Relaxed structures: Fd-3m MgSc2S4(100) on C2/c BiVO4(010)

1 cell of MgSc2S4(100) on 2 of BiVO4(010), with [011] along [100]; the film is strained by −3.8% and −3.9% in the plane and +4.1% along its normal. The learned potential PET-MAD placed the film on the substrate, for up to three pairs of terminations. DFT then relaxed up to 6 Å on each side of the interface, with the rest of the substrate held and the rest of the film rigid, and the same atoms of each slab alone.

The interface (16 Bi, 7 Mg, 64 O, 28 S, 14 Sc and 16 V atoms), relaxed in r2SCAN+rVV10:
145
Lattice="-5.1087 5.1177 0 -5.112 -5.1177 0 0 0 57.6" pbc="T T F"
O -4.989 -1.79 7.117
O -7.814 1.825 7.088
O -2.704 1.825 7.088
O -4.987 3.327 7.117
V -3.837 -2.558 8.043
V -3.836 2.559 8.043
Bi -6.379 -0.02 8.074
Bi -1.269 -0.02 8.074
O -4.661 -3.889 8.929
O -8.112 -1.245 8.941
O -3.001 -1.245 8.941
O -4.659 1.229 8.929
O -5.63 -1.258 9.887
O -7.146 1.259 9.886
O -2.035 1.259 9.886
O -5.629 3.86 9.887
V -6.392 -2.56 10.785
Bi -8.941 0.001 10.789
Bi -3.83 0.001 10.789
V -6.391 2.558 10.785
O -5.154 -3.247 11.726
O -7.625 -1.872 11.731
O -2.515 -1.872 11.731
O -5.153 1.871 11.726
O -5.111 -0.724 12.817
O -7.665 0.723 12.817
O -2.555 0.723 12.817
O -5.109 4.394 12.817
Bi -3.834 -2.559 13.738
V -6.388 0 13.733
V -1.278 0 13.733
Bi -3.832 2.559 13.738
O -5.676 -3.847 14.655
O -7.101 -1.271 14.655
O -1.991 -1.271 14.655
O -5.675 1.271 14.655
O -4.546 -1.271 15.723
O -8.23 1.271 15.723
O -3.12 1.271 15.723
O -4.544 3.847 15.723
Bi -6.389 -2.559 16.64
V -8.943 0 16.645
V -3.833 0 16.645
Bi -6.387 2.559 16.64
O -5.112 -4.394 17.561
O -7.666 -0.724 17.561
O -2.556 -0.723 17.561
O -5.11 0.723 17.561
O -5.111 -1.835 18.599
O -7.665 1.835 18.599
O -2.555 1.835 18.599
O -5.109 3.282 18.599
V -3.834 -2.559 19.515
Bi -6.388 0 19.52
Bi -1.278 0 19.52
V -3.832 2.559 19.515
O -4.547 -3.829 20.437
O -8.231 -1.288 20.437
O -3.12 -1.288 20.437
O -4.545 1.288 20.437
O -5.676 -1.288 21.505
O -7.1 1.288 21.505
O -1.99 1.288 21.505
O -5.674 3.829 21.505
V -6.389 -2.559 22.427
Bi -8.943 0 22.422
Bi -3.833 0 22.422
V -6.387 2.559 22.427
O -5.112 -3.282 23.343
O -7.666 -1.835 23.343
O -2.555 -1.835 23.343
O -5.11 1.835 23.343
O -7.72 0.698 24.347
O -5.138 4.393 24.297
O -5.053 -0.781 24.402
O -2.582 0.802 24.394
Bi -3.827 -2.487 25.251
V -6.466 -0.088 25.259
V -1.212 0.055 25.255
Bi -3.806 2.456 25.257
O -7.202 -1.383 26.143
O -5.495 -3.874 26.172
O -5.882 1.092 26.249
O -1.85 -1.136 26.259
O -3.248 1.281 27.176
O -4.611 -1.384 27.342
V -3.934 0.037 28.138
Bi -6.315 -2.583 28.276
Bi -6.135 3.307 28.737
O -7.865 -0.975 28.846
O -7.826 1.753 28.802
O -5.12 -4.751 29.07
O -5.152 0.748 29.072
O -2.672 -0.459 29.158
V -8.567 0.409 29.491
S -5.32 -1.99 30.643
Sc -5.915 0.421 30.935
S -5.337 2.893 31.113
O -7.949 0.389 31.216
Mg -5.968 -2.445 32.903
Sc -8.324 0.374 33.332
S -3.207 -2.227 33.365
S -5.728 0.317 33.456
Sc -5.804 2.974 33.599
S -0.62 0.378 33.69
S -3.181 2.962 33.709
Mg -4.161 -0.796 35.016
S -8.2 0.469 36.063
S -5.618 3.066 36.157
Sc -5.59 -4.626 36.314
Sc -8.184 -2.03 36.289
S -5.641 -2.086 36.453
S -3.012 0.557 36.535
Mg -6.918 1.754 37.699
S -0.551 0.502 38.916
S -3.067 2.996 38.916
Sc -5.643 -2.088 39.081
Sc -3.088 0.47 39.081
S -3.107 -2.056 39.247
S -5.623 0.437 39.245
Mg -4.36 4.312 40.464
S -5.61 -2.066 41.684
S -3.112 0.448 41.684
Sc -3.084 -2.088 41.849
Sc -5.637 0.473 41.846
S -8.163 0.493 42.013
S -5.666 3.008 42.013
Mg -1.807 1.754 43.233
S -3.029 -2.174 44.424
S -5.663 0.42 44.424
Sc -8.208 0.38 44.563
S -0.56 0.31 44.684
Sc -5.607 2.901 44.672
S -3.095 2.982 44.897
Mg -4.112 -0.636 45.925
S -8.337 0.574 47.047
Sc -0.615 0.412 47.141
S -5.538 -2.181 47.176
S -5.555 3.052 47.434
Sc -8.005 -1.826 47.67
S -3.078 0.595 47.83
Mg -7.202 1.635 48.953
Sc -4.662 -1.024 49.219
S -7.015 -0.711 49.777
S -3.37 -2.365 50.546

The strained slab of Fd-3m MgSc2S4(100) alone (7 Mg, 28 S and 14 Sc atoms), relaxed in r2SCAN+rVV10:
49
Lattice="-5.1087 5.1177 0 -5.112 -5.1177 0 0 0 33.6" pbc="T T F"
S -5.923 -1.82 6.723
S -4.295 1.846 7.463
Sc -4.586 -0.511 8.033
Mg -7.065 -3.102 8.302
S -2.986 -2.123 9.427
Sc -5.401 2.809 9.573
S -0.535 0.363 9.822
S -5.741 0.345 10.087
Sc -8.271 0.523 10.096
S -8.116 -1.972 10.213
Mg -4.198 -1.103 11.337
S -5.718 3.021 12.36
Sc -0.684 0.417 12.572
S -8.376 0.483 12.56
Sc -3.206 3.023 12.704
S -5.754 -2.165 12.838
S -3.168 0.477 12.835
Mg -6.939 1.733 14.035
S -0.573 0.482 15.252
S -3.089 2.975 15.252
Sc -5.665 -2.109 15.417
Sc -3.11 0.449 15.417
S -3.129 -2.077 15.583
S -5.645 0.417 15.581
Mg -4.381 4.291 16.8
S -5.631 -2.087 18.019
S -3.134 0.428 18.019
Sc -3.106 -2.109 18.184
Sc -5.659 0.452 18.182
S -8.185 0.472 18.348
S -5.688 2.987 18.349
Mg -1.829 1.733 19.569
S -3.051 -2.195 20.76
S -5.685 0.4 20.76
Sc -8.23 0.359 20.899
S -0.581 0.289 21.02
Sc -5.629 2.88 21.008
S -3.116 2.961 21.233
Mg -4.134 -0.657 22.26
S -8.359 0.554 23.383
S -5.56 -2.202 23.512
Sc -0.636 0.391 23.476
S -5.577 3.031 23.769
Sc -8.027 -1.846 24.006
S -3.1 0.574 24.166
Mg -7.224 1.614 25.288
Sc -4.684 -1.044 25.554
S -7.037 -0.731 26.112
S -3.392 -2.386 26.882

The interface (16 Bi, 7 Mg, 64 O, 28 S, 14 Sc and 16 V atoms), relaxed in r2SCAN+rVV10:
145
Lattice="-5.1087 5.1177 0 -5.112 -5.1177 0 0 0 57.6" pbc="T T F"
O -4.595 -1.139 7.171
O -8.204 1.145 7.166
O -3.094 1.145 7.166
O -4.593 3.979 7.171
Bi -6.381 -2.555 8.142
V -8.945 0.001 8.108
V -3.835 0.001 8.108
Bi -6.38 2.562 8.142
O -5.147 -4.286 9.014
O -7.616 -0.827 8.994
O -2.506 -0.827 8.994
O -5.145 0.831 9.014
O -5.132 -1.796 9.947
O -5.131 3.321 9.947
O -7.636 1.801 9.954
O -2.525 1.801 9.954
V -3.833 -2.56 10.849
V -3.831 2.557 10.849
Bi -6.386 -0.001 10.851
Bi -1.275 -0.001 10.851
O -4.519 -3.791 11.795
O -8.263 -1.323 11.789
O -3.153 -1.323 11.789
O -4.517 1.327 11.795
O -5.676 -1.288 12.897
O -7.1 1.288 12.897
O -1.99 1.288 12.897
O -5.674 3.829 12.897
V -6.389 -2.559 13.819
Bi -8.943 0 13.814
Bi -3.833 0 13.814
V -6.387 2.559 13.819
O -5.112 -3.282 14.735
O -7.666 -1.835 14.735
O -2.555 -1.835 14.735
O -5.11 1.835 14.735
O -5.111 -0.724 15.773
O -7.665 0.723 15.773
O -2.555 0.723 15.773
O -5.109 4.394 15.773
Bi -3.834 -2.559 16.694
V -6.388 0 16.689
V -1.278 0 16.689
Bi -3.832 2.559 16.694
O -5.676 -3.847 17.611
O -7.101 -1.271 17.611
O -1.991 -1.271 17.611
O -5.675 1.271 17.611
O -4.546 -1.271 18.679
O -8.23 1.271 18.679
O -3.12 1.271 18.679
O -4.544 3.847 18.679
Bi -6.389 -2.559 19.596
V -8.943 0 19.601
V -3.833 0 19.601
Bi -6.387 2.559 19.596
O -5.112 -4.394 20.517
O -7.666 -0.724 20.517
O -2.556 -0.723 20.517
O -5.11 0.723 20.517
O -5.111 -1.835 21.556
O -7.665 1.835 21.556
O -2.555 1.835 21.556
O -5.109 3.282 21.556
V -3.834 -2.559 22.472
Bi -6.388 0 22.477
Bi -1.278 0 22.477
V -3.832 2.559 22.472
O -4.547 -3.829 23.393
O -8.231 -1.288 23.393
O -3.12 -1.288 23.393
O -4.545 1.288 23.393
O -7.101 1.282 24.393
O -2.007 1.297 24.416
O -5.673 -1.264 24.485
O -5.657 3.902 24.494
Bi -8.946 -0.045 25.347
V -6.407 2.552 25.313
V -6.402 -2.572 25.351
Bi -3.857 -0.005 25.412
O -2.601 -1.909 26.25
O -5.174 1.853 26.228
O -5.135 -3.276 26.261
O -7.682 -1.838 26.257
O -2.361 0.685 27.255
O -4.888 -0.578 27.535
O -4.851 4.414 27.466
O -7.515 0.784 27.631
Bi -3.764 -2.592 28.209
V -1.248 -0.145 28.22
Bi -3.762 2.596 28.299
V -6.316 -0.14 28.477
O -7.016 -1.615 28.94
O -1.977 -1.508 28.857
O -5.955 -4.239 29.539
O -5.828 0.658 29.867
S -4.295 3.22 30.824
S -3.397 -2.843 31.023
Sc -4.878 -4.726 31.138
Mg -6.045 1.668 31.596
S -6.912 -2.357 33.071
Sc -4.437 -2.194 33.477
S -4.564 0.358 33.541
S -9.764 0.362 33.613
S -7.002 3.02 33.73
Sc -2.058 0.434 33.875
Mg -8.244 -1.179 34.742
S -4.56 -2.185 36.06
Sc -4.68 0.338 36.239
S -2.141 0.305 36.291
Sc -7.131 2.861 36.266
S -7.173 0.325 36.412
S -4.584 2.869 36.428
Mg -5.828 -3.486 37.649
S -4.57 0.38 38.867
S -7.086 2.874 38.866
Sc -7.107 0.348 39.032
Sc -4.55 2.908 39.031
S -7.126 -2.178 39.197
S -9.642 0.316 39.195
Mg -3.27 -0.928 40.414
S -7.131 0.326 41.634
S -4.517 2.93 41.634
Sc -7.103 -2.21 41.799
Sc -9.656 0.351 41.797
S -4.577 -2.232 41.963
S -1.961 0.371 41.963
Mg -5.826 1.632 43.183
S -7.048 -2.296 44.374
S -9.682 0.298 44.374
Sc -2.006 0.258 44.513
Sc -4.517 -2.338 44.622
S -4.579 0.188 44.634
S -7.114 2.86 44.848
Mg -8.132 -0.758 45.875
S -2.135 0.452 46.998
Sc -4.634 0.29 47.091
S -4.445 2.815 47.126
S -4.465 -2.188 47.384
Sc -6.912 3.17 47.62
S -7.097 0.473 47.78
Mg -6.113 -3.605 48.903
Sc -8.681 -1.145 49.169
S -5.922 4.285 49.727
S -7.389 -2.487 50.496
